Relaxed structures: P21/m HfSe3(10-1) on Fm-3m Rb2SnCl6(110)

2 cells of HfSe3(10-1) on 1 of Rb2SnCl6(110), with [010] along [1-10]; the film is strained by −2.6% and −4.8% in the plane and +1.5% along its normal. The learned potential PET-MAD placed the film on the substrate, for up to three pairs of terminations. DFT then relaxed up to 6 Å on each side of the interface, with the rest of the substrate held and the rest of the film rigid, and the same atoms of each slab alone.

The interface (36 Cl, 20 Hf, 12 Rb, 60 Se and 6 Sn atoms), relaxed in r2SCAN+rVV10:
134
Lattice="7.087 0 0 0 10.0226 0 0 0 60.48" pbc="T T F"
Cl 1.761 5.017 7.179
Cl 5.324 5.009 7.186
Sn 3.54 5.011 8.809
Cl 3.537 2.56 8.884
Cl 3.547 7.46 8.887
Rb 7.086 2.684 9.024
Rb 0.001 7.34 9.031
Cl 1.848 5.013 10.621
Cl 5.234 5.009 10.622
Cl 5.377 0.004 10.671
Cl 1.707 10.02 10.669
Sn 0 0.001 12.428
Cl 0.003 2.447 12.441
Rb 3.545 2.523 12.417
Rb 3.543 7.499 12.418
Cl 7.081 7.579 12.439
Cl 1.728 0 14.151
Cl 5.359 0 14.151
Cl 1.816 5.011 14.239
Cl 5.271 5.011 14.239
Rb 0 2.506 15.967
Cl 3.543 2.568 15.967
Sn 3.543 5.011 15.967
Rb 0 7.517 15.967
Cl 3.543 7.455 15.967
Cl 1.816 5.011 17.694
Cl 5.271 5.011 17.694
Cl 1.728 0 17.782
Cl 5.359 0 17.782
Sn 0 0 19.51
Cl 0 2.443 19.51
Rb 3.543 2.506 19.51
Rb 3.543 7.517 19.51
Cl 0 7.579 19.51
Cl 1.728 0 21.238
Cl 5.359 0 21.238
Cl 1.816 5.011 21.326
Cl 5.271 5.011 21.326
Rb 0.003 2.504 23.025
Rb 0.004 7.515 23.038
Cl 3.548 7.458 23.02
Cl 3.545 2.582 23.067
Sn 3.545 5.019 23.055
Cl 1.831 5.045 24.806
Cl 5.265 5.042 24.803
Cl 1.737 9.989 24.764
Cl 5.374 9.994 24.771
Cl 0.019 2.453 26.43
Sn 0.018 0.018 26.509
Rb 3.559 7.609 26.475
Rb 3.559 2.466 26.576
Cl 0.013 7.592 26.583
Cl 1.851 0.028 28.135
Cl 5.28 0.033 28.143
Se 0.03 2.258 30.268
Se 3.573 2.257 30.251
Se 3.573 8.59 30.547
Se 0.03 8.569 30.588
Se 1.8 5.129 30.667
Se 5.349 5.129 30.667
Hf 1.789 0.523 31.171
Hf 5.358 0.522 31.169
Hf 0.031 4.091 32.414
Hf 3.574 4.1 32.413
Se 1.802 6.076 32.833
Se 5.346 6.076 32.833
Se 0.03 9.326 32.818
Se 3.574 9.307 32.789
Se 1.807 2.295 33.28
Se 5.342 2.295 33.279
Se 0.03 4.327 35.33
Se 3.573 4.327 35.33
Se 0.033 0.569 35.644
Se 3.576 0.569 35.644
Se 1.805 7.319 35.707
Se 5.349 7.319 35.707
Hf 1.805 2.498 36.148
Hf 5.348 2.498 36.148
Hf 0.028 6.226 37.436
Hf 3.571 6.226 37.436
Se 0.03 1.407 37.872
Se 3.573 1.407 37.872
Se 1.795 8.152 37.94
Se 5.339 8.152 37.94
Se 1.8 4.397 38.251
Se 5.344 4.397 38.251
Se 0.03 6.438 40.323
Se 3.573 6.438 40.323
Se 0.033 2.679 40.636
Se 3.576 2.679 40.636
Se 1.805 9.43 40.7
Se 5.349 9.43 40.7
Hf 1.805 4.609 41.14
Hf 5.348 4.609 41.14
Hf 0.028 8.337 42.429
Hf 3.571 8.337 42.429
Se 1.795 0.24 42.933
Se 5.339 0.24 42.933
Se 0.03 3.518 42.864
Se 3.573 3.518 42.864
Se 1.8 6.508 43.244
Se 5.344 6.508 43.244
Se 0.03 8.549 45.316
Se 3.573 8.549 45.316
Se 0.033 4.79 45.629
Se 3.576 4.79 45.629
Se 1.805 1.518 45.693
Se 5.349 1.518 45.693
Hf 1.805 6.72 46.133
Hf 5.348 6.72 46.133
Hf 0.028 0.425 47.422
Hf 3.571 0.425 47.422
Se 1.795 2.351 47.926
Se 5.339 2.351 47.926
Se 0.03 5.629 47.857
Se 3.573 5.629 47.857
Se 1.8 8.618 48.237
Se 5.344 8.618 48.237
Se 0.029 0.597 50.266
Se 3.572 0.597 50.266
Se 0.029 6.858 50.692
Se 3.572 6.858 50.692
Se 1.8 3.659 50.823
Se 5.344 3.659 50.823
Hf 1.8 8.816 51.163
Hf 5.343 8.816 51.163
Hf 0.026 2.309 52.35
Hf 3.569 2.309 52.35
Se 0.03 7.753 52.885
Se 3.573 7.753 52.885
Se 1.799 4.221 53.13
Se 5.343 4.221 53.13
Se 1.801 0.648 53.341
Se 5.344 0.648 53.341

The strained slab of P21/m HfSe3(10-1) alone (20 Hf and 60 Se atoms), relaxed in r2SCAN+rVV10:
80
Lattice="7.087 0 0 0 10.0226 0 0 0 38.4" pbc="T T F"
Se 0.037 2.238 7.625
Se 3.581 2.239 7.626
Se 0.036 8.68 7.828
Se 3.58 8.682 7.824
Se 1.81 5.125 8.094
Se 5.353 5.124 8.094
Hf 1.808 0.575 8.622
Hf 5.352 0.575 8.622
Hf 0.037 4.08 9.824
Hf 3.581 4.08 9.824
Se 0.037 9.237 10.132
Se 3.581 9.235 10.129
Se 1.808 6.048 10.269
Se 5.352 6.048 10.269
Se 1.809 2.279 10.713
Se 5.353 2.279 10.713
Se 0.036 4.293 12.747
Se 3.58 4.293 12.747
Se 0.039 0.534 13.06
Se 3.583 0.534 13.06
Se 1.811 7.284 13.124
Se 5.355 7.284 13.124
Hf 1.811 2.464 13.564
Hf 5.355 2.464 13.564
Hf 0.034 6.191 14.853
Hf 3.577 6.191 14.853
Se 0.036 1.372 15.288
Se 3.58 1.372 15.288
Se 1.802 8.117 15.357
Se 5.345 8.117 15.357
Se 1.807 4.362 15.668
Se 5.35 4.362 15.668
Se 0.036 6.404 17.739
Se 3.58 6.404 17.739
Se 0.039 2.645 18.053
Se 3.583 2.645 18.053
Se 1.811 9.395 18.116
Se 5.355 9.395 18.116
Hf 1.811 4.574 18.557
Hf 5.355 4.574 18.557
Hf 0.034 8.302 19.845
Hf 3.577 8.302 19.845
Se 1.802 0.205 20.35
Se 5.345 0.205 20.35
Se 0.036 3.483 20.281
Se 3.58 3.483 20.281
Se 1.807 6.473 20.661
Se 5.35 6.473 20.661
Se 0.036 8.515 22.732
Se 3.58 8.515 22.732
Se 0.039 4.756 23.045
Se 3.583 4.756 23.045
Se 1.811 1.484 23.109
Se 5.355 1.484 23.109
Hf 1.811 6.685 23.549
Hf 5.355 6.685 23.549
Hf 0.034 0.391 24.838
Hf 3.577 0.391 24.838
Se 1.802 2.316 25.342
Se 5.345 2.316 25.342
Se 0.036 5.594 25.274
Se 3.58 5.594 25.274
Se 1.807 8.584 25.653
Se 5.35 8.584 25.653
Se 0.035 0.563 27.683
Se 3.578 0.563 27.683
Se 0.035 6.824 28.109
Se 3.579 6.824 28.109
Se 1.806 3.624 28.239
Se 5.35 3.624 28.239
Hf 1.806 8.781 28.579
Hf 5.35 8.781 28.579
Hf 0.032 2.274 29.766
Hf 3.575 2.274 29.766
Se 0.036 7.718 30.301
Se 3.579 7.718 30.301
Se 1.806 4.186 30.547
Se 5.349 4.186 30.547
Se 1.807 0.613 30.757
Se 5.351 0.613 30.757
